Relaxed surfaces of MgTeZnSe (P3m1)

Miller indices refer to the conventional cell with roughly a = 4.3 Å, c = 7.0 Å. A slab's termination, or an adsorbate's site, needn't be the most stable one. Unless it was free, the lattice is the bulk crystal's, which may come from another functional.

A (10-10) slab (4 Mg, 4 Se, 4 Te and 4 Zn atoms), relaxed in r2SCAN with the first 8 atoms held:
16
Lattice="4.2793 0 0 0 6.975 0 0 0 26.6731" pbc="T T F"
Te 2.14 2.809 10.866
Mg 2.14 6.96 10.866
Zn 0 3.737 12.101
Se 0 6.205 12.101
Te 0 2.809 14.572
Mg 0 6.96 14.572
Zn 2.14 3.737 15.807
Se 2.14 6.205 15.807
Te 0 2.997 6.915
Mg 0 0.442 7.749
Zn 2.14 3.629 8.307
Se 2.14 6.21 8.408
Te 2.14 2.825 18.316
Mg 2.14 6.925 18.318
Zn 0 4.154 18.915
Se 0 6.37 19.579

A (11-20) slab (7 Mg, 7 Se, 7 Te and 7 Zn atoms), relaxed in r2SCAN:
28
Lattice="6.975 0 0 0 7.4119 0 0 0 27.1578" pbc="T T F"
Te 2.883 0.146 6.901
Se 6.206 4.865 7.127
Zn 3.958 5.366 7.667
Mg 0.316 7.042 7.683
Zn 3.667 1.191 9.177
Se 6.158 1.208 9.334
Te 2.758 3.701 9.277
Mg 6.883 3.689 9.271
Te 2.751 0.005 11.4
Zn 3.668 4.931 11.441
Se 6.142 4.927 11.438
Mg 6.894 7.398 11.483
Zn 3.649 1.223 13.579
Se 6.121 1.241 13.579
Te 2.738 3.703 13.579
Mg 6.889 3.705 13.579
Zn 3.668 4.931 15.717
Se 6.142 4.927 15.72
Mg 6.894 7.398 15.675
Te 2.751 0.005 15.758
Se 6.158 1.208 17.823
Te 2.758 3.701 17.881
Mg 6.883 3.689 17.887
Zn 3.667 1.191 17.981
Zn 3.958 5.366 19.491
Mg 0.316 7.042 19.475
Se 6.206 4.865 20.03
Te 2.883 0.146 20.257

A (10-13) slab (14 Mg, 14 Se, 14 Te and 14 Zn atoms), relaxed in r2SCAN with the first 18 atoms held:
56
Lattice="8.5585 0 0 2.1396 13.1246 0 0 0 28.1064" pbc="T T F"
Te 4.279 5.2 11.626
Te 8.559 5.2 11.626
Zn 2.14 4.646 13.068
Zn 6.419 4.646 13.068
Se 4.279 9.097 13.19
Se 8.559 9.097 13.19
Mg 2.14 10.545 13.173
Mg 6.419 10.545 13.173
Te 2.14 2.06 13.596
Te 6.419 2.06 13.596
Zn 4.279 1.507 15.038
Zn 8.559 1.507 15.038
Mg 4.279 7.406 15.142
Mg 8.559 7.406 15.142
Se 2.14 5.958 15.16
Se 6.419 5.958 15.16
Te 2.14 12.046 15.565
Te 6.419 12.046 15.565
Se 8.587 5.239 7.145
Se 4.259 5.253 7.145
Te 4.282 11.212 7.399
Mg 6.427 6.317 7.747
Te 8.56 11.663 7.697
Mg 2.139 6.377 7.774
Zn 2.151 0.437 8.006
Zn 2.114 10.92 8.986
Zn 6.453 10.889 8.979
Se 6.42 2.336 9.207
Mg 4.377 3.701 9.15
Mg 8.469 3.693 9.154
Se 2.147 2.28 9.366
Te 6.415 8.318 9.665
Te 2.147 8.357 9.687
Mg 6.419 0.022 10.114
Zn 4.281 7.767 11.09
Zn 8.56 7.773 11.084
Se 2.181 12.181 11.203
Se 6.383 12.16 11.193
Mg 2.151 0.483 11.289
Mg 6.506 4.118 16.929
Mg 2.032 4.259 17.077
Zn 4.273 11.542 17.084
Zn 8.565 11.555 17.091
Se 8.599 2.721 17.165
Se 4.239 2.904 17.281
Te 4.297 8.858 17.579
Te 8.567 8.886 17.567
Mg 8.569 0.525 18.412
Mg 4.266 0.563 18.36
Zn 6.436 7.65 18.356
Zn 2.151 7.707 18.4
Zn 4.297 4.896 19.238
Se 4.296 12.66 19.218
Se 8.54 12.703 19.208
Te 6.692 5.414 19.533
Te 1.929 5.503 19.65
